Relaxed crystal structures

RuRh2Pd5 (R-3m), relaxed in PBE:
{"group": "R-3m", "cell": {"a": 2.743, "c": 54.383}, "sites": [["Ru", "3a", 0, 0, 0], ["Rh", "6c", 0, 0, 0.3726], ["Pd", "6c", 0, 0, 0.2521], ["Pd", "6c", 0, 0, 0.124], ["Pd", "3b", 0, 0, 0.5]]}

RuRh2Pd5 (P4/mmm), relaxed in PBE:
{"group": "P4/mmm", "cell": {"a": 2.733, "c": 15.833}, "sites": [["Ru", "1a", 0, 0, 0], ["Rh", "2h", 0.5, 0.5, 0.1157], ["Pd", "2g", 0, 0, 0.2419], ["Pd", "2h", 0.5, 0.5, 0.3713], ["Pd", "1b", 0, 0, 0.5]]}

RuRh3Pd6 (P3m1), relaxed in PBE:
{"group": "P3m1", "cell": {"a": 2.753, "c": 22.581}, "sites": [["Ru", "1a", 0, 0, 0], ["Rh", "1b", "1/3", "2/3", 0.094], ["Rh", "1a", 0, 0, 0.1901], ["Pd", "1b", "1/3", "2/3", 0.2901], ["Pd", "1a", 0, 0, 0.3935], ["Pd", "1b", "1/3", "2/3", 0.4969], ["Pd", "1a", 0, 0, 0.6001], ["Pd", "1b", "1/3", "2/3", 0.7035], ["Pd", "1a", 0, 0, 0.8069], ["Rh", "1b", "1/3", "2/3", 0.9076]]}
